Relaxed structures: Ia-3 Sc2O3(100) on Fm-3m SrTe(100)

1 cell of Sc2O3(100) on 4 of SrTe(100), with [010] along [011]; the film is strained by −4.0% and −4.0% in the plane and +3.5% along its normal. The learned potential PET-MAD placed the film on the substrate, for up to three pairs of terminations. DFT then relaxed up to 6 Å on each side of the interface, with the rest of the substrate held and the rest of the film rigid, and the same atoms of each slab alone.

The interface (96 O, 64 Sc, 24 Sr and 24 Te atoms), relaxed in r2SCAN+rVV10:
208
Lattice="9.446 0 0 0 9.446 0 0 0 53.76" pbc="T T F"
Te 0.004 0.004 6.749
Te 4.727 0.004 6.749
Te 0.004 4.727 6.749
Te 4.727 4.727 6.749
Sr 2.368 2.364 6.875
Sr 7.091 2.364 6.875
Sr 2.368 7.087 6.875
Sr 7.091 7.087 6.875
Sr 0.007 0.005 10.091
Sr 4.73 0.005 10.091
Te 2.365 2.365 10.134
Te 7.088 2.365 10.134
Sr 0.007 4.728 10.091
Sr 4.73 4.728 10.091
Te 2.365 7.089 10.134
Te 7.088 7.089 10.134
Te 0 0 13.441
Te 4.723 0 13.441
Sr 2.361 2.361 13.441
Sr 7.085 2.361 13.441
Te 0 4.723 13.441
Te 4.723 4.723 13.441
Sr 2.361 7.085 13.441
Sr 7.085 7.085 13.441
Sr 0 0 16.781
Sr 4.723 0 16.781
Te 2.361 2.361 16.781
Te 7.085 2.361 16.781
Sr 0 4.723 16.781
Sr 4.723 4.723 16.781
Te 2.361 7.085 16.781
Te 7.085 7.085 16.781
Sr 7.239 2.303 20.022
Te 4.686 0.055 20.108
Sr 2.223 2.437 20.091
Te 4.77 4.701 20.051
Te 9.396 4.782 20.137
Sr 2.326 7.061 20.127
Te 0.079 9.396 20.073
Sr 7.141 7.145 20.202
Sr 5.132 4.33 23.134
Sr 4.513 0.596 23.233
Te 7.655 1.709 23.25
Te 2.091 3.007 23.519
Te 2.595 7.285 23.715
Te 6.825 6.938 23.923
O 5.102 2.42 24.738
Sr 8.853 4.092 25.008
Sr 9.259 8.97 25.115
Sc 3.715 3.125 25.922
Sc 4.62 7.716 25.907
Sc 6.421 1.588 26.076
Sc 1.851 6.118 26.233
O 4.941 0.037 26.674
O 0.317 7.292 26.836
O 7.875 2.894 26.852
O 3.359 4.854 26.868
O 0.79 0.512 27.001
O 7.533 0.208 27.158
O 2.654 2.201 27.201
O 0.65 4.769 27.195
O 5.724 6.82 27.218
O 3.013 7.41 27.236
O 5.277 2.648 27.394
Sc 8.916 1.419 28.099
Sc 1.421 8.545 28.173
Sc 4.051 1.263 28.307
Sc 2.054 3.723 28.349
Sc 8.994 6.162 28.327
Sc 6.301 8.51 28.273
Sc 6.759 3.573 28.42
Sc 4.194 6.058 28.393
O 0.624 2.774 29.341
O 7.677 7.484 29.306
O 2.871 9.362 29.344
O 5.372 4.679 29.375
O 0.232 0.169 29.638
O 5.497 0.45 29.603
O 7.492 2.232 29.647
O 7.989 4.861 29.56
O 2.771 5.189 29.644
O 0.798 6.988 29.607
O 3.257 2.539 29.758
O 5.043 7.299 29.771
Sc 1.74 1.341 30.48
Sc 6.516 6.089 30.486
Sc 8.847 3.398 30.831
Sc 8.883 8.161 30.823
Sc 4.141 8.766 30.838
Sc 4.109 4.027 30.858
Sc 6.484 1.35 31.187
Sc 1.778 6.093 31.195
O 7.991 0.147 31.962
O 2.769 0.465 32.047
O 0.766 2.262 32.047
O 4.99 2.579 31.96
O 0.268 4.864 31.964
O 5.48 5.193 32.045
O 7.5 6.979 32.045
O 3.266 7.309 31.963
O 7.607 2.74 32.367
O 2.887 4.712 32.367
O 0.648 7.461 32.367
O 5.374 9.432 32.366
Sc 4.13 1.361 33.38
Sc 8.854 1.363 33.379
Sc 1.422 3.728 33.381
Sc 6.144 3.726 33.379
Sc 4.129 6.088 33.378
Sc 8.852 6.088 33.381
Sc 2.114 8.445 33.381
Sc 6.838 8.447 33.38
O 2.884 2.739 34.391
O 7.61 4.711 34.393
O 5.373 7.461 34.392
O 0.651 9.433 34.392
O 7.493 0.467 34.712
O 5.487 2.262 34.712
O 0.757 5.196 34.714
O 2.779 6.978 34.714
O 3.268 0.145 34.798
O 0.268 2.581 34.798
O 4.99 4.865 34.796
O 7.99 7.309 34.796
Sc 1.768 1.362 35.577
Sc 6.49 6.087 35.577
Sc 4.127 3.393 35.925
Sc 8.852 4.056 35.926
Sc 4.129 8.116 35.926
Sc 8.851 8.779 35.925
Sc 6.49 1.364 36.275
Sc 1.769 6.087 36.274
O 4.991 0.141 37.056
O 0.757 0.47 37.137
O 2.777 2.256 37.137
O 7.989 2.586 37.055
O 3.268 4.87 37.054
O 7.492 5.188 37.139
O 5.489 6.985 37.139
O 0.267 7.302 37.053
O 5.371 2.738 37.459
O 0.651 4.709 37.458
O 2.885 7.463 37.459
O 7.61 9.435 37.459
Sc 4.129 1.365 38.473
Sc 8.852 1.365 38.47
Sc 2.115 3.724 38.472
Sc 6.837 3.723 38.473
Sc 4.131 6.086 38.472
Sc 8.853 6.084 38.472
Sc 1.421 8.449 38.471
Sc 6.145 8.451 38.473
O 0.65 2.738 39.484
O 5.374 4.71 39.485
O 7.607 7.462 39.483
O 2.887 9.434 39.485
O 5.48 0.473 39.806
O 7.502 2.255 39.807
O 2.77 5.189 39.804
O 0.764 6.985 39.805
O 0.267 0.141 39.888
O 3.267 2.586 39.888
O 7.991 4.869 39.89
O 4.991 7.304 39.891
Sc 1.766 1.346 40.647
Sc 6.5 6.112 40.695
Sc 8.881 3.471 41.002
Sc 4.141 4.047 40.981
Sc 8.834 8.082 41.005
Sc 4.113 8.729 41.023
Sc 6.425 1.376 41.335
Sc 1.8 6.138 41.395
O 7.908 0.134 42.029
O 2.753 0.446 42.222
O 0.771 2.291 42.229
O 0.312 4.94 42.233
O 5.432 5.237 42.181
O 3.309 7.299 42.202
O 4.977 2.561 42.278
O 7.526 6.952 42.264
O 2.94 4.667 42.444
O 7.616 2.764 42.467
O 0.622 7.591 42.489
O 5.353 9.379 42.526
Sc 8.77 1.309 43.256
Sc 6.153 3.899 43.392
Sc 4.027 1.183 43.53
Sc 1.574 3.741 43.46
Sc 2.099 8.312 43.642
Sc 6.728 8.276 43.564
Sc 3.978 5.986 43.77
Sc 9.254 6.124 43.88
O 7.663 4.758 44.447
O 2.025 6.479 44.389
O 0.599 0.193 44.524
O 2.778 2.518 44.493
O 5.387 7.234 44.565
O 7.317 0.732 44.672
O 5.051 4.621 44.89
O 3.209 0.019 45.019
O 0.601 4.312 45.064
O 8.108 7.482 45.131
Sc 1.873 1.314 45.666
Sc 6.52 5.845 45.674
Sc 8.557 9.37 45.852
Sc 8.568 3.647 46.096
O 9.432 1.668 46.597
O 7.511 4.867 47.084

The strained slab of Ia-3 Sc2O3(100) alone (96 O and 64 Sc atoms), relaxed in r2SCAN+rVV10:
160
Lattice="9.446 0 0 0 9.446 0 0 0 35.84" pbc="T T F"
O 5.496 2.567 6.748
O 3.581 5.759 7.276
Sc 4.425 3.781 7.726
Sc 4.44 7.518 7.994
Sc 6.477 1.589 8.168
Sc 1.676 6.146 8.163
O 4.887 9.41 8.706
O 2.962 3.115 8.785
O 0.344 7.437 8.825
O 7.949 2.822 8.949
O 5.678 6.719 9.181
O 7.604 0.207 9.282
O 2.954 7.256 9.321
O 5.337 2.683 9.384
O 0.793 4.947 9.351
O 1.533 0.974 9.466
Sc 3.728 1.332 9.939
Sc 9.012 1.449 10.073
Sc 1.464 8.569 10.211
Sc 8.972 6.262 10.307
Sc 6.258 8.605 10.275
Sc 6.841 3.544 10.443
Sc 1.97 3.698 10.376
Sc 4.221 6.127 10.583
O 7.641 7.505 11.316
O 2.938 9.304 11.348
O 0.609 2.775 11.4
O 5.38 4.676 11.372
O 0.242 0.144 11.64
O 5.482 0.483 11.587
O 3.239 2.504 11.61
O 8.022 4.882 11.557
O 2.775 5.153 11.618
O 0.799 6.999 11.62
O 7.559 2.208 11.66
O 5.074 7.302 11.813
Sc 1.753 1.308 12.446
Sc 6.569 6.067 12.503
Sc 4.114 3.97 12.839
Sc 8.882 8.159 12.82
Sc 4.163 8.808 12.839
Sc 8.852 3.397 12.861
Sc 6.497 1.329 13.152
Sc 1.782 6.097 13.197
O 8.006 0.14 13.957
O 2.784 0.458 14.043
O 0.781 2.255 14.043
O 5.005 2.572 13.956
O 0.283 4.857 13.959
O 5.495 5.186 14.041
O 7.515 6.972 14.04
O 3.28 7.302 13.958
O 7.622 2.733 14.363
O 2.902 4.705 14.363
O 0.663 7.454 14.362
O 5.389 9.425 14.362
Sc 4.145 1.354 15.375
Sc 8.869 1.356 15.375
Sc 1.437 3.721 15.377
Sc 6.159 3.719 15.374
Sc 4.144 6.081 15.374
Sc 8.867 6.081 15.377
Sc 2.129 8.438 15.376
Sc 6.853 8.44 15.375
O 2.899 2.732 16.387
O 7.625 4.704 16.388
O 5.388 7.454 16.387
O 0.666 9.426 16.388
O 7.508 0.46 16.708
O 5.502 2.255 16.708
O 0.772 5.189 16.709
O 2.794 6.971 16.71
O 3.283 0.139 16.794
O 0.283 2.574 16.794
O 5.005 4.857 16.791
O 8.005 7.302 16.792
Sc 1.783 1.355 17.573
Sc 6.505 6.08 17.573
Sc 4.142 3.386 17.921
Sc 8.867 4.049 17.921
Sc 4.144 8.109 17.922
Sc 8.866 8.772 17.921
Sc 6.505 1.357 18.27
Sc 1.784 6.08 18.27
O 3.283 4.863 19.049
O 0.282 7.295 19.048
O 5.006 0.134 19.052
O 0.772 0.463 19.133
O 2.792 2.249 19.133
O 8.004 2.579 19.051
O 7.507 5.181 19.135
O 5.504 6.978 19.135
O 5.386 2.731 19.455
O 0.666 4.702 19.454
O 2.9 7.456 19.455
O 7.625 9.428 19.455
Sc 4.144 1.358 20.469
Sc 8.867 1.357 20.466
Sc 2.13 3.717 20.468
Sc 6.852 3.716 20.468
Sc 4.146 6.079 20.467
Sc 8.868 6.077 20.468
Sc 1.436 8.442 20.466
Sc 6.16 8.444 20.469
O 0.665 2.731 21.48
O 5.389 4.703 21.48
O 7.622 7.455 21.479
O 2.902 9.427 21.48
O 5.495 0.466 21.802
O 7.517 2.248 21.802
O 2.785 5.183 21.8
O 0.779 6.978 21.8
O 0.282 0.135 21.884
O 3.282 2.579 21.884
O 8.006 4.862 21.886
O 5.006 7.297 21.886
Sc 1.781 1.339 22.642
Sc 6.515 6.105 22.69
Sc 8.896 3.464 22.998
Sc 4.157 4.04 22.976
Sc 8.848 8.075 23
Sc 4.128 8.722 23.019
Sc 6.44 1.369 23.331
Sc 1.815 6.131 23.39
O 7.923 0.127 24.025
O 2.768 0.439 24.218
O 0.787 2.284 24.224
O 0.327 4.933 24.228
O 5.447 5.23 24.177
O 3.324 7.292 24.198
O 4.992 2.554 24.273
O 7.541 6.945 24.26
O 2.955 4.66 24.439
O 7.631 2.757 24.463
O 0.637 7.584 24.485
O 5.368 9.372 24.521
Sc 8.785 1.302 25.252
Sc 6.168 3.892 25.387
Sc 4.042 1.176 25.525
Sc 1.589 3.734 25.456
Sc 2.114 8.305 25.637
Sc 6.743 8.269 25.559
Sc 3.993 5.979 25.766
Sc 9.268 6.117 25.876
O 7.678 4.751 26.443
O 2.039 6.472 26.384
O 0.614 0.186 26.52
O 2.793 2.51 26.488
O 5.402 7.227 26.561
O 7.332 0.725 26.667
O 5.066 4.614 26.885
O 3.224 0.012 27.014
O 0.616 4.305 27.059
O 8.123 7.475 27.126
Sc 1.888 1.307 27.662
Sc 6.535 5.838 27.67
Sc 8.572 9.363 27.848
Sc 8.583 3.64 28.092
O 0.001 1.661 28.593
O 7.526 4.86 29.08

The interface (96 O, 64 Sc, 24 Sr and 24 Te atoms), relaxed in r2SCAN+rVV10:
208
Lattice="9.446 0 0 0 9.446 0 0 0 56" pbc="T T F"
Te 0.004 0.004 7.467
Te 4.727 0.004 7.467
Te 0.004 4.727 7.467
Te 4.727 4.727 7.467
Sr 2.368 2.364 7.593
Sr 7.091 2.364 7.593
Sr 2.368 7.087 7.593
Sr 7.091 7.087 7.593
Sr 0.007 0.005 10.809
Sr 4.73 0.005 10.809
Sr 0.007 4.728 10.809
Sr 4.73 4.728 10.809
Te 2.365 2.365 10.852
Te 7.088 2.365 10.852
Te 2.365 7.089 10.852
Te 7.088 7.089 10.852
Te 0 0 14.159
Te 4.723 0 14.159
Sr 2.361 2.361 14.159
Sr 7.085 2.361 14.159
Te 0 4.723 14.159
Te 4.723 4.723 14.159
Sr 2.361 7.085 14.159
Sr 7.085 7.085 14.159
Sr 0 0 17.499
Sr 4.723 0 17.499
Te 2.361 2.361 17.499
Te 7.085 2.361 17.499
Sr 0 4.723 17.499
Sr 4.723 4.723 17.499
Te 2.361 7.085 17.499
Te 7.085 7.085 17.499
Te 0.034 0.015 20.844
Sr 2.384 2.345 20.828
Sr 7.076 2.358 20.832
Te 0.057 4.7 20.787
Te 4.669 4.727 20.79
Sr 7.099 7.079 20.817
Te 4.692 9.433 20.834
Sr 2.339 7.094 20.888
Sr 9.402 4.671 24.027
Sr 4.786 4.759 24.033
Te 7.113 6.931 24.021
Te 7.075 2.483 24.055
Sr 9.36 0.12 24.239
Sr 4.844 9.284 24.2
Te 2.266 6.961 24.684
Te 2.479 2.519 24.873
O 5.628 0.425 26.221
O 8.629 8.835 26.23
Sc 0.235 7.555 27.249
Sc 4.571 1.677 27.27
Sc 7.12 9.334 27.488
Sc 2.387 4.574 27.599
O 0.715 5.761 28.145
O 4.07 3.431 28.204
O 3.336 0.773 28.439
O 5.74 7.916 28.447
O 1.467 8.436 28.432
O 8.505 1.301 28.451
O 8.349 8.028 28.745
O 5.9 1.183 28.756
O 1.42 3.374 28.797
O 3.366 5.827 28.765
Sc 0.14 0.036 29.589
Sc 4.662 9.178 29.592
Sc 2.77 2.2 29.71
Sc 2.041 7.01 29.696
Sc 0.182 4.6 29.777
Sc 4.604 4.628 29.787
Sc 7.355 2.002 29.858
Sc 6.894 7.217 29.853
O 5.966 3.282 30.71
O 8.279 5.939 30.709
O 1.312 1.318 30.77
O 3.489 7.888 30.766
O 8.581 3.341 31.006
O 5.668 5.88 31.008
O 8.173 0.697 31.113
O 3.917 1.067 31.131
O 3.398 3.719 31.067
O 1.402 5.497 31.055
O 0.885 8.143 31.123
O 6.077 8.519 31.112
Sc 7.123 4.609 31.862
Sc 2.399 9.328 31.905
Sc 4.755 2.549 32.247
Sc 0.049 6.667 32.245
Sc 0.046 1.911 32.256
Sc 4.758 7.305 32.257
Sc 2.4 4.608 32.634
Sc 7.126 9.331 32.656
O 5.625 1.1 33.381
O 0.902 3.386 33.384
O 3.9 5.83 33.383
O 8.626 8.115 33.382
O 1.4 0.783 33.468
O 6.114 3.714 33.466
O 8.135 5.501 33.465
O 3.403 8.432 33.468
O 8.242 1.261 33.788
O 3.522 3.233 33.788
O 1.283 5.983 33.787
O 6.008 7.954 33.787
Sc 2.056 2.25 34.801
Sc 6.778 2.248 34.799
Sc 0.041 4.609 34.802
Sc 4.763 4.609 34.798
Sc 2.748 6.967 34.801
Sc 7.472 6.968 34.8
Sc 0.042 9.331 34.8
Sc 4.764 9.328 34.8
O 3.518 1.26 35.812
O 8.244 3.233 35.813
O 6.007 5.982 35.812
O 1.285 7.954 35.813
O 6.121 0.783 36.133
O 1.391 3.717 36.134
O 3.414 5.5 36.135
O 8.127 8.434 36.133
O 0.903 1.103 36.219
O 5.624 3.386 36.216
O 8.624 5.83 36.217
O 3.902 8.113 36.218
Sc 7.124 4.608 36.998
Sc 2.402 9.33 36.998
Sc 4.761 1.914 37.345
Sc 0.041 2.577 37.346
Sc 4.763 6.637 37.347
Sc 0.04 7.301 37.346
Sc 2.403 4.608 37.695
Sc 7.125 9.332 37.695
O 8.623 1.107 38.475
O 3.903 3.392 38.474
O 0.902 5.823 38.473
O 5.625 8.109 38.476
O 3.412 0.778 38.557
O 8.126 3.709 38.56
O 6.123 5.506 38.56
O 1.391 8.437 38.558
O 6.006 1.26 38.879
O 1.285 3.231 38.879
O 3.519 5.984 38.88
O 8.245 7.956 38.88
Sc 2.749 2.245 39.892
Sc 7.471 2.244 39.893
Sc 0.041 4.605 39.892
Sc 4.765 4.608 39.892
Sc 2.055 6.971 39.891
Sc 6.779 6.973 39.894
Sc 0.04 9.332 39.891
Sc 4.763 9.332 39.894
O 1.284 1.259 40.904
O 6.008 3.231 40.905
O 8.242 5.983 40.904
O 3.521 7.956 40.905
O 8.137 0.777 41.227
O 3.404 3.711 41.225
O 1.398 5.506 41.225
O 6.114 8.44 41.227
O 3.901 1.107 41.309
O 8.625 3.39 41.311
O 5.625 5.826 41.311
O 0.901 8.109 41.308
Sc 7.124 4.608 42.045
Sc 2.401 9.331 42.061
Sc 0.043 1.95 42.439
Sc 4.755 2.582 42.427
Sc 0.046 6.633 42.426
Sc 4.761 7.264 42.44
Sc 2.401 4.609 42.77
Sc 7.125 9.331 42.819
O 1.389 0.781 43.633
O 0.888 3.434 43.557
O 6.058 3.79 43.577
O 8.19 5.428 43.576
O 3.915 5.782 43.559
O 3.414 8.435 43.634
O 5.663 1.147 43.676
O 8.587 8.07 43.674
O 3.478 3.163 43.91
O 1.327 6.055 43.91
O 8.265 1.225 43.988
O 5.984 7.993 43.989
Sc 6.872 2.513 44.851
Sc 7.38 6.707 44.853
Sc 0.159 9.323 44.884
Sc 4.643 9.34 44.882
Sc 2.008 2.332 44.969
Sc 2.794 6.884 44.971
Sc 4.643 4.425 45.113
Sc 0.158 4.79 45.111
O 3.362 1.127 45.846
O 1.441 8.092 45.848
O 8.333 3.362 45.869
O 5.919 5.851 45.865
O 5.707 3.176 46.278
O 1.443 3.706 46.283
O 3.362 5.515 46.291
O 8.542 6.04 46.276
O 0.705 1.001 46.581
O 4.099 8.218 46.58
Sc 2.401 9.333 46.95
Sc 0.065 2.788 47.363
Sc 7.124 4.605 47.359
Sc 4.748 6.433 47.36
O 8.316 3.59 48.549
O 5.927 5.619 48.551

The strained slab of Ia-3 Sc2O3(100) alone (96 O and 64 Sc atoms), relaxed in r2SCAN+rVV10:
160
Lattice="9.446 0 0 0 9.446 0 0 0 35.84" pbc="T T F"
O 5.919 0.879 6.71
O 8.332 8.325 6.71
Sc 4.732 1.701 7.888
Sc 0.077 7.507 7.887
Sc 7.126 9.326 7.886
Sc 2.404 4.604 8.295
O 4.094 3.481 8.697
O 0.713 5.727 8.697
O 3.365 0.782 8.981
O 8.54 1.308 8.978
O 5.716 7.902 8.978
O 1.444 8.426 8.98
O 5.913 1.14 9.397
O 1.448 3.372 9.418
O 3.359 5.835 9.417
O 8.342 8.068 9.398
Sc 0.154 0.055 10.144
Sc 4.656 9.154 10.145
Sc 2.797 2.161 10.29
Sc 2.012 7.048 10.29
Sc 7.385 1.985 10.401
Sc 0.17 4.598 10.372
Sc 4.639 4.61 10.372
Sc 6.871 7.224 10.402
O 1.328 1.32 11.348
O 5.986 3.271 11.274
O 8.269 5.938 11.274
O 3.481 7.888 11.348
O 8.591 3.339 11.587
O 3.416 3.711 11.635
O 1.393 5.497 11.634
O 5.664 5.869 11.586
O 8.184 0.702 11.683
O 3.924 1.058 11.708
O 0.886 8.15 11.708
O 6.072 8.507 11.684
Sc 7.128 4.604 12.436
Sc 2.405 9.327 12.487
Sc 0.05 1.905 12.83
Sc 4.765 2.541 12.819
Sc 0.044 6.667 12.819
Sc 4.759 7.304 12.829
Sc 2.404 4.604 13.203
Sc 7.128 9.327 13.218
O 1.403 0.78 14.041
O 5.628 1.097 13.955
O 0.905 3.382 13.958
O 6.118 3.711 14.04
O 8.138 5.497 14.039
O 3.903 5.827 13.957
O 8.629 8.111 13.956
O 3.406 8.429 14.041
O 8.245 1.258 14.362
O 3.525 3.23 14.362
O 1.286 5.979 14.361
O 6.012 7.95 14.361
Sc 2.059 2.247 15.375
Sc 6.782 2.244 15.373
Sc 0.044 4.606 15.375
Sc 4.767 4.606 15.372
Sc 2.752 6.963 15.375
Sc 7.476 6.965 15.374
Sc 0.046 9.328 15.374
Sc 4.767 9.325 15.374
O 3.522 1.257 16.385
O 8.248 3.229 16.387
O 6.01 5.979 16.386
O 1.288 7.951 16.387
O 6.125 0.78 16.707
O 1.395 3.714 16.708
O 3.417 5.497 16.709
O 8.131 8.431 16.706
O 0.906 1.099 16.793
O 5.627 3.383 16.79
O 8.627 5.827 16.79
O 3.905 8.11 16.792
Sc 7.128 4.605 17.572
Sc 2.405 9.326 17.571
Sc 4.765 1.911 17.919
Sc 0.044 2.574 17.92
Sc 4.767 6.634 17.921
Sc 0.043 7.297 17.92
Sc 2.406 4.604 18.269
Sc 7.128 9.328 18.269
O 8.626 1.104 19.049
O 3.906 3.388 19.048
O 0.905 5.82 19.047
O 3.415 0.774 19.131
O 8.129 3.706 19.134
O 6.126 5.503 19.134
O 5.629 8.105 19.05
O 1.395 8.434 19.132
O 6.009 1.256 19.453
O 1.289 3.227 19.453
O 3.522 5.981 19.454
O 8.248 7.953 19.454
Sc 2.752 2.242 20.466
Sc 7.474 2.24 20.467
Sc 0.044 4.602 20.466
Sc 4.769 4.604 20.466
Sc 2.059 6.968 20.465
Sc 6.782 6.97 20.468
Sc 0.044 9.329 20.465
Sc 4.767 9.329 20.468
O 1.287 1.256 21.478
O 6.011 3.228 21.479
O 8.245 5.98 21.478
O 3.525 7.952 21.479
O 8.14 0.773 21.801
O 3.408 3.708 21.799
O 1.402 5.503 21.799
O 6.118 8.437 21.8
O 3.904 1.104 21.883
O 8.628 3.387 21.884
O 5.629 5.822 21.885
O 0.904 8.106 21.882
Sc 7.127 4.604 22.619
Sc 2.404 9.328 22.635
Sc 0.046 1.947 23.013
Sc 4.759 2.579 23
Sc 0.049 6.63 23
Sc 4.764 7.261 23.014
Sc 2.405 4.605 23.343
Sc 7.128 9.328 23.393
O 0.892 3.43 24.131
O 8.194 5.425 24.15
O 3.918 5.779 24.133
O 1.393 0.778 24.207
O 6.061 3.787 24.15
O 8.591 8.067 24.248
O 3.417 8.431 24.208
O 5.666 1.144 24.25
O 3.481 3.159 24.484
O 1.33 6.051 24.484
O 8.269 1.221 24.562
O 5.987 7.989 24.563
Sc 6.875 2.509 25.425
Sc 7.383 6.704 25.427
Sc 2.012 2.329 25.543
Sc 2.797 6.88 25.545
Sc 0.162 9.32 25.457
Sc 4.646 9.336 25.456
Sc 4.647 4.422 25.687
Sc 0.161 4.787 25.685
O 3.365 1.124 26.42
O 8.336 3.359 26.443
O 5.922 5.848 26.439
O 1.445 8.088 26.422
O 8.545 6.036 26.85
O 5.711 3.173 26.852
O 1.447 3.702 26.857
O 3.366 5.511 26.864
O 0.708 0.998 27.154
O 4.102 8.215 27.154
Sc 2.404 9.329 27.524
Sc 0.068 2.785 27.937
Sc 7.127 4.601 27.933
Sc 4.751 6.43 27.933
O 8.32 3.586 29.123
O 5.93 5.615 29.125
